Relaxed structures: P63/mcm Zr5Al3C(10-10) on I-42d AgAlS2(101)

2 cells of Zr5Al3C(10-10) on 3 of AgAlS2(101), with [1-21-3] along [1-3-1]; the film is strained by +4.7% and +3.2% in the plane and −2.4% along its normal. The learned potential PET-MAD placed the film on the substrate, for up to three pairs of terminations. DFT then relaxed up to 6 Å on each side of the interface, with the rest of the substrate held and the rest of the film rigid, and the same atoms of each slab alone.

The interface (24 Ag, 48 Al, 8 C, 48 S and 40 Zr atoms), relaxed in r2SCAN+rVV10:
168
Lattice="8.5612 5.8781 0 -8.5612 5.8781 0 0 0 46.08" pbc="T T F"
S -4.347 6.231 6.763
S 1.361 6.231 6.763
S 7.068 6.231 6.763
S -1.622 3.973 7.564
S 4.085 3.973 7.564
S 1.232 9.851 7.564
Al -2.491 1.971 7.778
Al -5.345 7.849 7.778
Al 0.363 7.849 7.778
Al -2.877 5.673 8.314
Al 2.831 5.673 8.314
Al -0.023 11.551 8.314
S 1.316 1.601 8.835
S -1.538 7.479 8.835
S 4.169 7.479 8.835
Ag -0.135 3.585 9.574
Ag -2.989 9.463 9.574
Ag 2.718 9.463 9.574
S -4.016 5.254 10.242
S 1.691 5.254 10.242
S 7.399 5.254 10.242
Ag -5.702 7.072 10.822
Ag 0.005 7.072 10.822
Ag 5.713 7.072 10.822
S -1.427 3.135 11.712
S 4.281 3.135 11.712
S 1.427 9.013 11.712
Al -2.854 4.829 12.116
Al 2.854 4.829 12.116
Al 0 10.707 12.116
S -7.386 6.645 12.739
S -1.679 6.645 12.739
S 4.029 6.645 12.739
Al 0 2.583 13.363
Al -2.854 8.461 13.363
Al 2.854 8.461 13.363
S -4.281 4.276 13.767
S 1.427 4.276 13.767
S -1.427 10.154 13.767
Ag -5.707 6.214 14.611
Ag 0 6.214 14.611
Ag 5.708 6.214 14.611
S -1.175 2.152 15.234
S -4.029 8.03 15.234
S 1.679 8.03 15.234
Ag -2.854 3.968 15.858
Ag 2.854 3.968 15.858
Ag 0 9.846 15.858
S -7.134 5.906 16.702
S -1.427 5.906 16.702
S 4.281 5.906 16.702
Al 0 1.722 17.105
Al -2.854 7.6 17.105
Al 2.854 7.6 17.105
S -4.532 3.538 17.729
S 1.175 3.538 17.729
S -1.679 9.416 17.729
Al -5.707 5.353 18.353
Al 0 5.353 18.353
Al 5.707 5.353 18.353
S -1.427 1.169 18.757
S -4.281 7.047 18.757
S 1.427 7.047 18.757
Ag -2.854 3.107 19.6
Ag 2.854 3.107 19.6
Ag 0 8.985 19.6
S -6.883 4.923 20.224
S -1.175 4.923 20.224
S 4.532 4.923 20.224
Ag 2.786 6.646 20.824
Ag -0.112 0.762 20.902
Ag -3.087 6.564 20.969
S 4.187 8.597 21.614
S -1.509 8.493 21.661
S 1.428 2.643 21.753
Al 0.051 4.409 22.026
Al 5.766 4.428 22.032
Al -5.785 4.413 22.138
S 1.198 6.221 22.715
S 6.893 6.225 22.898
S -4.551 6.112 22.988
Al -2.878 2.241 23.202
Al -0.098 7.984 23.348
Al 2.853 2.116 23.448
S -1.595 4.053 23.48
S 4.247 3.882 23.562
S 1.149 9.833 23.621
Ag 2.593 5.471 24.733
S 4.608 8.025 25.212
Ag -0.527 0.478 25.426
Ag -3.113 5.433 25.371
Ag 5.646 4.83 25.546
S -0.821 7.234 25.469
S 2.127 2.031 25.619
Ag -0.417 3.611 25.62
Ag 1.869 8.325 25.6
Al -2.452 8.335 26.74
Al -2.219 2.063 26.783
Al 1.154 5.428 26.781
Al 1.223 10.719 26.813
Zr 3.541 3.697 27.222
Zr -4.73 3.716 27.346
Zr -4.9 6.591 27.311
Zr 3.711 6.63 27.293
Zr 0.404 2.207 28.004
Zr -1.563 5.167 28.003
Zr 0.269 8.124 28.029
Zr 7.067 5.152 28.064
C -0.584 3.689 29.526
Zr 1.286 5.159 29.538
C -0.559 0.754 29.578
Zr -2.465 2.236 29.559
Al 2.813 2.202 29.595
Al 4.574 5.12 29.569
Zr -7.246 5.15 29.598
Al -3.968 5.24 29.629
C -0.637 6.631 29.566
Zr -2.509 8.106 29.575
Al 2.757 8.088 29.591
C -0.588 9.568 29.64
Zr -1.495 5.15 31.148
Zr 0.316 2.219 31.151
Zr 7.053 5.163 31.172
Zr 0.304 8.073 31.16
Zr -4.867 3.691 31.858
Zr 3.694 3.691 31.858
Zr -4.884 6.628 31.984
Zr 3.677 6.628 31.984
Al -2.351 2.262 32.434
Al -7.405 5.096 32.436
Al 1.157 5.096 32.436
Al -2.351 8.14 32.434
Al 1.932 2.283 33.763
Al -3.123 5.116 33.761
Al 5.438 5.116 33.761
Al 1.932 8.162 33.763
Zr -0.585 0.753 34.212
Zr -0.585 6.632 34.212
Zr -0.604 3.693 34.337
Zr -0.605 9.571 34.337
Zr -5.777 5.166 35.016
Zr 2.785 5.166 35.016
Zr -3.976 8.094 35.016
Zr 4.585 8.094 35.016
Al -1.5 2.118 36.572
Zr 1.772 2.227 36.609
C -4.879 3.689 36.578
C 3.682 3.689 36.578
Zr -2.972 5.152 36.61
Zr 5.59 5.152 36.61
Al 0.306 5.263 36.571
C -4.878 6.63 36.589
C 3.684 6.63 36.589
Al -1.5 7.996 36.572
Zr 1.772 8.105 36.609
Al 0.306 11.141 36.571
Zr -5.788 5.158 38.122
Zr 2.774 5.158 38.122
Zr -3.97 8.097 38.122
Zr 4.592 8.097 38.122
Zr -0.586 3.693 38.725
Zr -0.586 9.571 38.725
Zr -0.607 0.746 38.893
Zr -0.607 6.624 38.893
Al 1.902 2.259 39.406
Al -3.095 5.089 39.408
Al 5.466 5.089 39.408
Al 1.902 8.137 39.406

The strained slab of P63/mcm Zr5Al3C(10-10) alone (24 Al, 8 C and 40 Zr atoms), relaxed in r2SCAN+rVV10:
72
Lattice="8.5612 5.8781 0 -8.5612 5.8781 0 0 0 25.92" pbc="T T F"
Al -2.407 2.234 6.615
Al -7.327 5.123 6.615
Al 1.234 5.123 6.615
Al -2.407 8.112 6.615
Zr -4.869 3.678 7.248
Zr 3.693 3.678 7.248
Zr -4.867 6.617 7.16
Zr 3.695 6.618 7.16
Zr 0.324 2.207 7.926
Zr -1.497 5.149 7.926
Zr 7.065 5.149 7.926
Zr 0.324 8.085 7.926
C -0.587 0.738 9.441
Zr -2.477 2.219 9.44
C -0.586 3.677 9.441
Zr -7.258 5.138 9.441
Zr 1.303 5.138 9.441
C -0.587 6.616 9.441
Zr -2.477 8.097 9.44
C -0.587 9.555 9.441
Al 2.776 2.147 9.473
Al -3.95 5.212 9.472
Al 4.611 5.212 9.472
Al 2.776 8.025 9.473
Zr 0.311 2.201 11.04
Zr -1.486 5.152 11.04
Zr 7.075 5.152 11.04
Zr 0.311 8.079 11.04
Zr -4.859 3.678 11.72
Zr 3.703 3.678 11.72
Zr -4.876 6.615 11.846
Zr 3.686 6.615 11.846
Al -2.343 2.249 12.296
Al -7.396 5.082 12.298
Al 1.165 5.082 12.298
Al -2.343 8.127 12.296
Al 1.941 2.27 13.625
Al -3.114 5.103 13.623
Al 5.447 5.103 13.623
Al 1.941 8.148 13.625
Zr -0.576 0.74 14.074
Zr -0.576 6.619 14.074
Zr -0.596 3.68 14.2
Zr -0.596 9.558 14.2
Zr -5.768 5.153 14.878
Zr 2.793 5.153 14.878
Zr -3.967 8.081 14.878
Zr 4.594 8.081 14.878
Al -1.491 2.105 16.434
C -4.87 3.676 16.44
C 3.691 3.676 16.44
Al 0.315 5.25 16.433
Al -1.491 7.983 16.434
Al 0.315 11.128 16.433
Zr 1.781 2.213 16.471
Zr -2.963 5.139 16.472
Zr 5.598 5.139 16.472
C -4.869 6.616 16.451
C 3.692 6.616 16.451
Zr 1.781 8.091 16.471
Zr -5.779 5.145 17.984
Zr 2.782 5.145 17.984
Zr -3.961 8.084 17.984
Zr 4.6 8.084 17.984
Zr -0.578 3.68 18.587
Zr -0.578 9.558 18.587
Zr -0.598 0.733 18.755
Zr -0.598 6.611 18.755
Al 1.91 2.245 19.268
Al -3.087 5.075 19.27
Al 5.474 5.075 19.27
Al 1.91 8.123 19.268

The interface (24 Ag, 48 Al, 8 C, 48 S and 40 Zr atoms), relaxed in r2SCAN+rVV10:
168
Lattice="8.5612 5.8781 0 -8.5612 5.8781 0 0 0 46.08" pbc="T T F"
S -3.704 2.576 6.769
S 2.004 2.576 6.769
S -0.85 8.454 6.769
Ag 0.199 1.154 7.246
Ag -2.655 7.032 7.246
Ag 3.053 7.032 7.246
Ag -5.409 3.887 8.027
Ag 0.299 3.887 8.027
Ag -2.555 9.765 8.027
S -4.406 6.165 8.575
S 1.302 6.165 8.575
S 7.01 6.165 8.575
Al -2.93 2.108 8.787
Al 2.778 2.108 8.787
Al -0.076 7.986 8.787
S -1.7 3.885 9.514
S 4.008 3.885 9.514
S 1.154 9.763 9.514
Al -2.849 5.718 10.165
Al 2.859 5.718 10.165
Al 0.005 11.596 10.165
S 1.434 1.535 10.551
S -1.419 7.413 10.551
S 4.288 7.413 10.551
Ag -0.021 3.453 11.388
Ag -2.875 9.331 11.388
Ag 2.833 9.331 11.388
S -4.029 5.259 12.023
S 1.679 5.259 12.023
S 7.386 5.259 12.023
Ag -5.707 7.075 12.647
Ag 0 7.075 12.647
Ag 5.707 7.075 12.647
S -1.427 3.135 13.491
S 4.281 3.135 13.491
S 1.427 9.013 13.491
Al -2.854 4.829 13.894
Al 2.854 4.829 13.894
Al 0 10.707 13.894
S -7.386 6.645 14.518
S -1.679 6.645 14.518
S 4.029 6.645 14.518
Al 0 2.583 15.142
Al -2.854 8.461 15.142
Al 2.854 8.461 15.142
S -4.281 4.276 15.546
S 1.427 4.276 15.546
S -1.427 10.154 15.546
Ag -5.707 6.214 16.389
Ag 0 6.214 16.389
Ag 5.708 6.214 16.389
S -1.175 2.152 17.013
S -4.029 8.03 17.013
S 1.679 8.03 17.013
Ag -2.854 3.968 17.637
Ag 2.854 3.968 17.637
Ag 0 9.846 17.637
S -7.134 5.906 18.48
S -1.427 5.906 18.48
S 4.281 5.906 18.48
Al 0 1.722 18.884
Al -2.854 7.6 18.884
Al 2.854 7.6 18.884
S -4.532 3.538 19.508
S 1.175 3.538 19.508
S -1.679 9.416 19.508
Al -5.707 5.353 20.132
Al 0 5.353 20.132
Al 5.707 5.353 20.132
S -4.281 7.037 20.53
S 1.427 7.044 20.525
S -1.325 1.076 20.58
Ag -2.655 3.099 21.13
Ag 2.958 3.154 21.296
Ag 0.163 9.098 21.328
S -1.291 5.027 21.913
S 4.454 5.053 21.995
S -6.727 4.949 22.161
Ag 0.153 0.892 22.691
Ag -3.079 6.833 22.73
Ag 2.6 6.762 22.795
S 4.371 8.546 23.128
S -1.492 8.71 23.226
S 1.489 2.93 23.404
Al -0.002 4.574 23.662
Al 5.681 4.476 23.787
Al -5.454 4.308 23.969
S 6.971 6.199 24.475
S 0.868 6.41 24.532
S -4.19 5.979 24.788
Al 5.525 7.88 24.909
Al -0.847 7.808 25.227
S -1.517 3.884 25.252
Al 2.143 2.984 25.569
S 4.425 3.961 25.649
S 2.003 9.157 25.749
Al -5.051 6.975 26.721
Al 3.697 7.453 26.811
Al 0.004 10.084 26.79
Al 0.21 4.316 26.877
Zr -2.512 5.707 26.986
Zr 6.124 5.824 27.06
Zr -2.446 8.684 27.366
Zr -2.363 2.873 27.571
Zr 0.999 1.373 28.048
Zr 2.856 4.429 28.012
Zr 0.957 7.244 27.977
Zr -5.771 4.328 28.057
C 1.912 2.876 29.519
Al -1.541 7.078 29.516
Zr -4.761 7.307 29.51
Zr 3.78 7.288 29.544
C 1.864 8.721 29.54
Al -1.499 1.163 29.58
Zr -0.004 4.291 29.584
Al -3.3 4.515 29.6
Al 5.315 4.457 29.557
C -6.676 5.808 29.594
C 1.882 5.81 29.555
Zr -0.009 10.165 29.557
Zr 0.987 1.382 31.15
Zr -5.774 4.33 31.143
Zr 2.799 4.338 31.132
Zr 0.948 7.232 31.109
Zr -2.398 2.84 31.827
Zr -2.398 8.719 31.827
Zr -2.381 5.778 31.953
Zr 6.181 5.778 31.953
Al 0.14 4.245 32.406
Al -4.913 7.289 32.404
Al 3.648 7.289 32.404
Al 0.14 10.123 32.406
Al -0.636 1.433 33.732
Al -4.142 4.265 33.73
Al 4.419 4.265 33.73
Al -0.636 7.311 33.732
Zr -6.68 5.781 34.181
Zr 1.881 5.781 34.181
Zr 1.901 2.842 34.307
Zr 1.901 8.72 34.307
Zr -1.488 4.315 34.986
Zr -3.289 7.243 34.985
Zr 5.272 7.243 34.985
Zr -1.488 10.193 34.986
C -2.386 2.838 36.548
Al 0.99 4.412 36.54
Al -5.765 7.146 36.542
Al 2.796 7.146 36.542
C -2.386 8.716 36.548
Al 0.99 10.29 36.54
Zr -0.476 1.376 36.579
Zr -4.293 4.301 36.58
Zr 4.268 4.301 36.58
C -2.387 5.779 36.558
C 6.174 5.779 36.558
Zr -0.476 7.254 36.579
Zr -1.477 4.307 38.092
Zr -3.295 7.247 38.091
Zr 5.266 7.247 38.091
Zr -1.477 10.185 38.092
Zr 1.883 2.842 38.694
Zr 1.883 8.721 38.694
Zr -6.658 5.773 38.862
Zr 1.904 5.773 38.862
Al -0.605 1.408 39.375
Al -4.169 4.238 39.378
Al 4.392 4.238 39.378
Al -0.605 7.286 39.375
